Relaxed structures from a DFT study of Al(NMe2)3 adsorbed on a free monolayer of MoS2

They can include metastable forms and reference structures, such as a clean host or a free molecule. Learned potentials proposed many of the starting structures, and made any amorphous part.

A slab (AlC6H18Mo16N3S32), relaxed in r2SCAN+rVV10 with the first atom held:
76
Lattice="12.6927 0 0 -6.3464 10.9922 0 0 0 27" pbc="T T F"
S 1.587 0.916 5
S 4.756 0.915 4.987
S 7.942 0.915 4.987
S 11.111 0.917 5
S 0.003 3.668 5.003
S 3.173 3.669 4.999
S 6.349 3.674 4.987
S 9.525 3.668 4.999
S -1.583 6.414 5.003
S 1.588 6.415 5.003
S 4.762 6.417 5
S 7.935 6.418 5
S -3.173 9.162 5.001
S 0.002 9.16 4.999
S 3.178 9.163 5
S 6.349 9.163 5.005
Mo 6.349 1.835 6.531
Mo 0.003 1.835 6.556
Mo 3.176 1.835 6.551
Mo 9.521 1.835 6.552
Mo -1.584 4.582 6.559
Mo 1.59 4.583 6.559
Mo 4.763 4.582 6.551
Mo 7.935 4.582 6.551
Mo -3.171 7.331 6.556
Mo 0.002 7.331 6.559
Mo 3.175 7.332 6.556
Mo 6.349 7.33 6.559
Mo -4.757 10.079 6.559
Mo -1.584 10.08 6.552
Mo 1.589 10.08 6.551
Mo 4.762 10.079 6.559
S 1.592 0.921 8.112
S 4.772 0.927 8.096
S 7.923 0.923 8.097
S 11.107 0.922 8.111
S 0.003 3.666 8.114
S 3.18 3.664 8.111
S 6.351 3.654 8.097
S 9.518 3.665 8.112
S -1.585 6.415 8.114
S 1.59 6.416 8.114
S 4.76 6.412 8.111
S 7.936 6.412 8.112
S -3.167 9.163 8.111
S 0.003 9.168 8.112
S 3.172 9.164 8.112
S 6.349 9.163 8.116
H 3.404 0.074 10.496
H 9.381 0.202 10.49
H 6.302 5.324 10.473
H 9.146 1.93 10.769
H 4.92 4.262 10.762
H -1.327 10.414 10.79
C 4.212 0.003 11.242
C 9.049 0.946 11.232
C 5.824 4.67 11.22
H 2.83 2.322 11.344
H 8.52 4.699 11.361
H 1.382 9.585 11.375
N 4.669 1.313 11.647
Al 6.359 1.875 11.589
N 6.719 3.62 11.648
N 7.691 0.693 11.656
H 9.757 0.891 12.073
C 3.569 2.121 12.135
C 7.964 4.166 12.149
H 5.521 5.316 12.058
H -2.536 10.423 12.091
C 1.198 10.335 12.161
H 3.925 3.079 12.516
H 8.608 3.379 12.544
H 0.195 10.171 12.557
H 3.037 1.615 12.953
H 7.784 4.887 12.959
H 1.913 10.135 12.972
